Relaxed structures from a DFT study of these cases:
- isopropoxodimethylaluminium adsorbed on a full inhibitor layer of acetylacetone (enol) (bound by Hacac → C5H7O2* + ½ H2; 2.7 per nm²) on bare Cu(111)
- the reaction [C5H7O2]* + AlMe2(OiPr) → Me* + [C5H7O2]AlMe(OiPr)* (AlMe2(OiPr) = isopropoxodimethylaluminium) at a full inhibitor layer of acetylacetone (enol) (bound by Hacac → C5H7O2* + ½ H2; 2.7 per nm²) on bare Cu(111)
- the reaction AlMe2(OiPr) → AlMe(OiPr)* + Me* (AlMe2(OiPr) = isopropoxodimethylaluminium) at a full inhibitor layer of acetylacetone (enol) (bound by Hacac → C5H7O2* + ½ H2; 2.7 per nm²) on bare Cu(111)
- the reaction AlMe2(OiPr) → C5H12AlO* + H* (by C-H scission; AlMe2(OiPr) = isopropoxodimethylaluminium) at a full inhibitor layer of acetylacetone (enol) (bound by Hacac → C5H7O2* + ½ H2; 2.7 per nm²) on bare Cu(111)
- isopropoxodimethylaluminium adsorbed on a full inhibitor layer of acetylacetone (enol) (bound by Hacac → C5H7O2* + ½ H2; 2.7 per nm²), less one molecule per cell, on bare Cu(111)
- the reaction AlMe2(OiPr) → AlMe(OiPr)* + Me* (AlMe2(OiPr) = isopropoxodimethylaluminium) at a full inhibitor layer of acetylacetone (enol) (bound by Hacac → C5H7O2* + ½ H2; 2.7 per nm²), less one molecule per cell, on bare Cu(111)

They can include metastable forms and reference structures, such as a clean host or a free molecule. Learned potentials proposed many of the starting structures, and made any amorphous part.

A slab (AlC20Cu108H34O7), relaxed in r2SCAN+rVV10 with the first 54 atoms held:
170
Lattice="13.0813 0 0 -6.5407 11.3288 0 0 0 25" pbc="T T F"
Cu 2.907 0 6
Cu 7.267 0 6
Cu 11.628 0 6
Cu 0.727 1.259 6
Cu 5.087 1.259 6
Cu 9.448 1.259 6
Cu -1.454 2.518 6
Cu 2.907 2.518 6
Cu 7.267 2.518 6
Cu 0.727 3.776 6
Cu 5.087 3.776 6
Cu 9.448 3.776 6
Cu -1.454 5.035 6
Cu 2.907 5.035 6
Cu 7.267 5.035 6
Cu -3.634 6.294 6
Cu 0.727 6.294 6
Cu 5.087 6.294 6
Cu -1.454 7.553 6
Cu 2.907 7.553 6
Cu 7.267 7.553 6
Cu -3.634 8.811 6
Cu 0.727 8.811 6
Cu 5.087 8.811 6
Cu -5.814 10.07 6
Cu -1.453 10.07 6
Cu 2.907 10.07 6
Cu 1.454 0 8.056
Cu 5.814 0 8.056
Cu 10.174 0 8.056
Cu -0.727 1.259 8.056
Cu 3.634 1.259 8.056
Cu 7.994 1.259 8.056
Cu 1.454 2.518 8.056
Cu 5.814 2.518 8.056
Cu 10.174 2.518 8.056
Cu -0.727 3.776 8.056
Cu 3.634 3.776 8.056
Cu 7.994 3.776 8.056
Cu -2.907 5.035 8.056
Cu 1.454 5.035 8.056
Cu 5.814 5.035 8.056
Cu -0.727 6.294 8.056
Cu 3.634 6.294 8.056
Cu 7.994 6.294 8.056
Cu -2.907 7.553 8.056
Cu 1.454 7.553 8.056
Cu 5.814 7.553 8.056
Cu -5.087 8.811 8.056
Cu -0.727 8.811 8.056
Cu 3.634 8.811 8.056
Cu -2.907 10.07 8.056
Cu 1.454 10.07 8.056
Cu 5.814 10.07 8.056
Cu 2.173 8.804 10.048
Cu 2.177 1.253 10.063
Cu 6.547 1.254 10.102
Cu 10.895 1.263 10.126
Cu -0.026 2.514 10.118
Cu 4.358 2.503 10.07
Cu 8.72 2.5 10.122
Cu 2.154 3.76 10.111
Cu 6.543 3.76 10.094
Cu 0.007 5.014 10.113
Cu 4.351 5.023 10.074
Cu 8.71 5.027 10.109
Cu -2.208 6.281 10.103
Cu 2.156 6.282 10.118
Cu 6.541 6.29 10.124
Cu 0 7.532 10.082
Cu 4.346 7.539 10.075
Cu 6.526 8.793 10.094
Cu -4.358 10.04 10.096
Cu -0.017 10.048 10.11
Cu 4.34 10.048 10.081
Cu -2.173 11.299 10.088
Cu 2.193 11.317 10.125
Cu 6.531 11.312 10.075
Cu -2.176 3.771 10.151
Cu 8.715 7.548 10.161
Cu -2.181 8.785 10.168
Cu 2.905 0.04 12.06
Cu 0.747 1.194 12.066
Cu 5.079 1.255 12.107
Cu 2.931 2.489 12.114
Cu 5.032 3.756 12.097
Cu 9.476 3.779 12.111
Cu 2.909 5.015 12.126
Cu -1.421 5.051 12.134
Cu 7.169 5.055 12.128
Cu 5.028 6.272 12.125
Cu -1.389 7.507 12.143
Cu 2.893 7.53 12.116
Cu 0.768 8.801 12.099
Cu 5.02 8.784 12.129
Cu 7.236 10.082 12.089
Cu 0.727 11.307 12.119
Cu 5.094 11.252 12.088
Cu 9.435 1.169 12.195
Cu 7.215 2.447 12.153
Cu 11.639 2.475 12.208
Cu 0.8 3.725 12.191
Cu 0.751 6.283 12.226
Cu 9.415 6.269 12.164
Cu 7.156 7.526 12.176
Cu -3.585 8.824 12.199
Cu 2.908 10.004 12.183
Cu -1.411 10.088 12.21
O 7.931 3.74 13.599
O 8.013 8.692 13.695
C -0.722 6.208 13.842
O 10.354 1.933 13.918
O -0.178 3.051 13.898
O -2.469 9.682 13.975
O 9.378 6.15 14.142
H -1.271 5.327 14.207
H 0.265 6.164 14.328
H -1.241 7.085 14.253
Al 2.265 8.531 14.274
H 2.76 5.18 14.539
H 4.731 0.754 14.795
H 2.097 2.055 14.8
C -5.255 9.307 14.814
H 5.715 9.508 14.769
H 0.495 10.372 14.802
C 0 2.318 14.934
C 7.733 3.783 14.887
H 4.769 6.583 14.877
C -2.99 10.344 14.935
H 9.093 0.074 15.009
C 10.782 1.359 14.978
H 5.834 2.874 14.959
H 7.164 1.743 15.087
C 9.095 5.839 15.32
C 0.834 9.451 15.281
C 6.821 2.728 15.417
H -0.04 8.795 15.365
C 6.491 9.11 15.438
C -4.298 10.128 15.404
C 12.079 1.514 15.484
C 3.198 5.286 15.539
O 3.131 7.676 15.486
H 6.305 8.038 15.518
C 4.392 0.069 15.583
C 1.357 2.35 15.556
C 9.815 0.485 15.714
H 3.831 4.412 15.722
C 8.281 4.741 15.713
C 3.984 6.578 15.659
H 1.597 3.371 15.848
H -3.067 7.642 16.017
H -1.253 10.945 16.013
H 3.852 0.628 16.345
H 2.387 5.3 16.272
H 1.187 9.672 16.294
H -4.596 10.661 16.296
H 3.768 11.006 16.256
H 12.329 0.954 16.375
H 9.261 1.09 16.441
H 1.434 1.692 16.42
C -3.392 6.684 16.419
H 6.406 9.58 16.416
H 6.727 2.752 16.502
H 8.076 4.646 16.772
H -2.52 6.166 16.831
C 4.629 6.661 17.038
H 5.415 5.908 17.144
H 8.983 6.839 17.236
H 5.06 7.645 17.211
H 3.874 6.488 17.808

A slab (AlC20Cu108H34O7), relaxed in r2SCAN+rVV10 with the first 54 atoms held:
170
Lattice="13.0813 0 0 -6.5407 11.3288 0 0 0 25" pbc="T T F"
Cu 2.907 0 6
Cu 7.267 0 6
Cu 11.628 0 6
Cu 0.727 1.259 6
Cu 5.087 1.259 6
Cu 9.448 1.259 6
Cu -1.454 2.518 6
Cu 2.907 2.518 6
Cu 7.267 2.518 6
Cu 0.727 3.776 6
Cu 5.087 3.776 6
Cu 9.448 3.776 6
Cu -1.454 5.035 6
Cu 2.907 5.035 6
Cu 7.267 5.035 6
Cu -3.634 6.294 6
Cu 0.727 6.294 6
Cu 5.087 6.294 6
Cu -1.454 7.553 6
Cu 2.907 7.553 6
Cu 7.267 7.553 6
Cu -3.634 8.811 6
Cu 0.727 8.811 6
Cu 5.087 8.811 6
Cu -5.814 10.07 6
Cu -1.453 10.07 6
Cu 2.907 10.07 6
Cu 1.454 0 8.056
Cu 5.814 0 8.056
Cu 10.174 0 8.056
Cu -0.727 1.259 8.056
Cu 3.634 1.259 8.056
Cu 7.994 1.259 8.056
Cu 1.454 2.518 8.056
Cu 5.814 2.518 8.056
Cu 10.174 2.518 8.056
Cu -0.727 3.776 8.056
Cu 3.634 3.776 8.056
Cu 7.994 3.776 8.056
Cu -2.907 5.035 8.056
Cu 1.454 5.035 8.056
Cu 5.814 5.035 8.056
Cu -0.727 6.294 8.056
Cu 3.634 6.294 8.056
Cu 7.994 6.294 8.056
Cu -2.907 7.553 8.056
Cu 1.454 7.553 8.056
Cu 5.814 7.553 8.056
Cu -5.087 8.811 8.056
Cu -0.727 8.811 8.056
Cu 3.634 8.811 8.056
Cu -2.907 10.07 8.056
Cu 1.454 10.07 8.056
Cu 5.814 10.07 8.056
Cu 0 0.004 10.085
Cu 8.73 0 10.108
Cu 6.52 1.236 10.106
Cu 10.895 1.26 10.116
Cu -0.015 2.513 10.139
Cu 4.361 2.486 10.122
Cu 8.723 2.507 10.104
Cu 2.16 3.766 10.102
Cu 6.505 3.763 10.103
Cu -0.012 5.036 10.126
Cu 4.351 5.019 10.09
Cu 8.713 5.022 10.082
Cu -2.189 6.256 10.12
Cu 2.192 6.257 10.092
Cu 6.533 6.288 10.075
Cu -4.355 7.543 10.129
Cu 0.004 7.544 10.072
Cu 4.349 7.538 10.083
Cu -2.196 8.812 10.097
Cu 2.177 8.804 10.055
Cu 6.531 8.798 10.073
Cu -0.008 10.044 10.108
Cu 4.344 10.05 10.079
Cu -4.358 10.062 10.094
Cu -2.184 11.32 10.123
Cu 2.172 1.264 10.154
Cu 10.905 3.756 10.162
Cu 2.87 0.013 12.131
Cu 7.231 2.514 12.085
Cu 0.74 3.789 12.137
Cu 9.364 3.764 12.115
Cu 7.208 5.034 12.091
Cu 5.097 6.318 12.11
Cu 0.788 6.35 12.124
Cu -1.419 7.54 12.059
Cu 7.238 7.544 12.13
Cu 2.915 7.551 12.102
Cu 5.079 8.788 12.121
Cu -1.377 10.022 12.138
Cu 7.235 10.025 12.079
Cu 5.064 11.236 12.061
Cu 0.752 11.29 12.11
Cu 0.738 1.22 12.182
Cu 5.106 1.211 12.202
Cu 9.404 1.219 12.175
Cu 11.602 2.438 12.209
Cu 2.907 2.541 12.165
Cu 5.069 3.789 12.181
Cu -1.412 5.048 12.209
Cu 2.926 5.046 12.187
Cu 9.387 6.324 12.154
Cu -3.667 8.768 12.166
Cu 0.775 8.798 12.158
Cu 2.906 10.021 12.157
O 10.117 4.994 13.674
O -2.868 10.009 13.659
C 3.598 3.744 13.835
O -0.312 1.605 13.914
O -0.211 4.556 13.912
O 9.999 1.941 14.006
O 5.147 1.109 14.204
H 3.099 2.841 14.227
H 4.615 3.724 14.257
H 3.087 4.604 14.29
Al 1.794 7.618 14.282
H 4.71 6.48 14.393
H -5.661 10.621 14.668
H 8.094 0.388 14.839
H 4.945 8.915 14.798
C 12.549 0.829 14.911
C 10.081 1.13 14.992
C 10.124 4.8 14.951
C -2.837 9.918 14.955
C -0.505 4.393 15.139
H -0.598 7.254 15.123
H -2.877 7.814 15.14
H -4.464 8.565 15.135
H 8.153 4.08 15.196
H -0.204 8.965 15.197
C 0.646 0.061 15.421
C 4.898 0.755 15.38
H 8.305 5.818 15.357
C 4.411 6.9 15.381
O 3.033 7.152 15.392
C 0.196 7.963 15.379
C 11.291 0.623 15.484
H 1.527 0.703 15.487
H 6.267 8.004 15.547
C -3.443 8.674 15.516
C 8.788 0.707 15.626
H 1.206 3.242 15.629
C 8.787 4.869 15.615
C 5.189 8.19 15.583
C -1.802 4.53 15.672
C -2.292 10.885 15.778
H 8.335 1.573 16.117
H 6.025 2.429 16.099
C 0.634 4.069 16.056
H 1.306 4.934 16.106
H 4.142 4.977 16.332
H 4.697 11.268 16.321
H 5.8 5.596 16.411
H 0.421 7.866 16.447
H -6.083 10.899 16.375
H 2.374 11.234 16.352
C 5.306 1.705 16.481
C 4.745 5.877 16.457
H 4.935 8.63 16.552
H -3.443 8.657 16.605
H -1.911 4.381 16.738
H 8.846 4.761 16.697
H 4.423 2.252 16.827
H -2.36 10.706 16.843
H 0.304 3.815 17.062
H 5.719 1.175 17.341
H 4.536 6.296 17.446

A slab (C15Cu108H21O6), relaxed in r2SCAN+rVV10 with the first 54 atoms held:
150
Lattice="13.0813 0 0 -6.5407 11.3288 0 0 0 25" pbc="T T F"
Cu 2.907 0 6
Cu 7.267 0 6
Cu 11.628 0 6
Cu 0.727 1.259 6
Cu 5.087 1.259 6
Cu 9.448 1.259 6
Cu -1.454 2.518 6
Cu 2.907 2.518 6
Cu 7.267 2.518 6
Cu 0.727 3.776 6
Cu 5.087 3.776 6
Cu 9.448 3.776 6
Cu -1.454 5.035 6
Cu 2.907 5.035 6
Cu 7.267 5.035 6
Cu -3.634 6.294 6
Cu 0.727 6.294 6
Cu 5.087 6.294 6
Cu -1.454 7.553 6
Cu 2.907 7.553 6
Cu 7.267 7.553 6
Cu -3.634 8.811 6
Cu 0.727 8.811 6
Cu 5.087 8.811 6
Cu -5.814 10.07 6
Cu -1.453 10.07 6
Cu 2.907 10.07 6
Cu 1.454 0 8.056
Cu 5.814 0 8.056
Cu 10.174 0 8.056
Cu -0.727 1.259 8.056
Cu 3.634 1.259 8.056
Cu 7.994 1.259 8.056
Cu 1.454 2.518 8.056
Cu 5.814 2.518 8.056
Cu 10.174 2.518 8.056
Cu -0.727 3.776 8.056
Cu 3.634 3.776 8.056
Cu 7.994 3.776 8.056
Cu -2.907 5.035 8.056
Cu 1.454 5.035 8.056
Cu 5.814 5.035 8.056
Cu -0.727 6.294 8.056
Cu 3.634 6.294 8.056
Cu 7.994 6.294 8.056
Cu -2.907 7.553 8.056
Cu 1.454 7.553 8.056
Cu 5.814 7.553 8.056
Cu -5.087 8.811 8.056
Cu -0.727 8.811 8.056
Cu 3.634 8.811 8.056
Cu -2.907 10.07 8.056
Cu 1.454 10.07 8.056
Cu 5.814 10.07 8.056
Cu 6.541 1.239 10.072
Cu 10.896 1.258 10.127
Cu -0.013 2.505 10.138
Cu 4.343 2.507 10.104
Cu 8.722 2.506 10.111
Cu 2.172 3.744 10.143
Cu 6.534 3.76 10.077
Cu 10.895 3.764 10.133
Cu -0.012 5.017 10.114
Cu 4.358 5.021 10.085
Cu 8.708 5.033 10.091
Cu -2.194 6.269 10.116
Cu 2.179 6.274 10.081
Cu 6.528 6.285 10.082
Cu -0.006 7.54 10.077
Cu 4.347 7.531 10.087
Cu -4.361 7.556 10.144
Cu -2.205 8.804 10.097
Cu 2.175 8.79 10.084
Cu 6.523 8.791 10.069
Cu 0.003 10.049 10.073
Cu -4.355 10.071 10.128
Cu 4.355 10.062 10.098
Cu -2.202 11.318 10.104
Cu 2.187 11.326 10.11
Cu 6.533 11.322 10.084
Cu 2.174 1.241 10.166
Cu 0.732 1.188 12.137
Cu 5.133 1.237 12.08
Cu 7.211 2.505 12.111
Cu 5.086 3.778 12.124
Cu 9.347 3.759 12.11
Cu 2.929 5.048 12.131
Cu 7.195 5.028 12.104
Cu 0.76 6.324 12.103
Cu 5.065 6.28 12.144
Cu 2.904 7.534 12.142
Cu 7.215 7.526 12.133
Cu -1.426 7.569 12.092
Cu 0.736 8.796 12.138
Cu 5.059 8.761 12.13
Cu 2.882 10.018 12.125
Cu 7.224 9.988 12.057
Cu -1.398 10.052 12.079
Cu 5.041 11.238 12.122
Cu 0.715 11.295 12.125
Cu 9.381 1.213 12.182
Cu 2.948 2.527 12.233
Cu 11.57 2.492 12.17
Cu 0.806 3.773 12.17
Cu -1.432 5.098 12.156
Cu 9.379 6.328 12.166
Cu -3.632 8.771 12.229
Cu -3.62 11.299 12.219
O 12.524 0.947 13.741
O -0.552 3.895 13.703
O 10.047 4.98 13.677
O -3.47 9.979 13.936
O 2.981 1.433 13.998
O 9.941 1.865 14.006
H 5.14 2.93 14.768
H -1.505 8.377 14.791
C 12.318 0.426 14.905
C -2.693 10.126 14.943
H 7.068 10.088 14.855
C 3.819 1.295 14.956
C -0.65 3.989 14.979
C 10.122 4.888 14.96
H 7.951 0.499 15.138
C 9.953 1.171 15.073
H 1.288 0.22 15.438
H 1.003 2.711 15.357
H 8.074 4.649 15.43
H 8.603 6.312 15.376
C 4.21 0.047 15.465
C 4.427 2.546 15.511
C -2.132 8.874 15.543
C -6.178 10.971 15.488
C 11.097 0.527 15.571
H 3.662 3.315 15.629
C -1.816 4.433 15.617
H 1.321 4.421 15.575
C 8.901 5.313 15.707
C 8.644 1.039 15.795
C 0.576 3.636 15.753
H -2.948 8.185 15.775
H 8.214 2.03 15.955
H 4.895 0.05 16.303
H -1.54 9.063 16.437
H 11.01 0.01 16.518
H 4.949 2.379 16.452
H 6.707 10.649 16.509
H 8.729 0.51 16.743
H -1.826 4.431 16.699
H 0.393 3.55 16.822
H 9.037 5.295 16.787
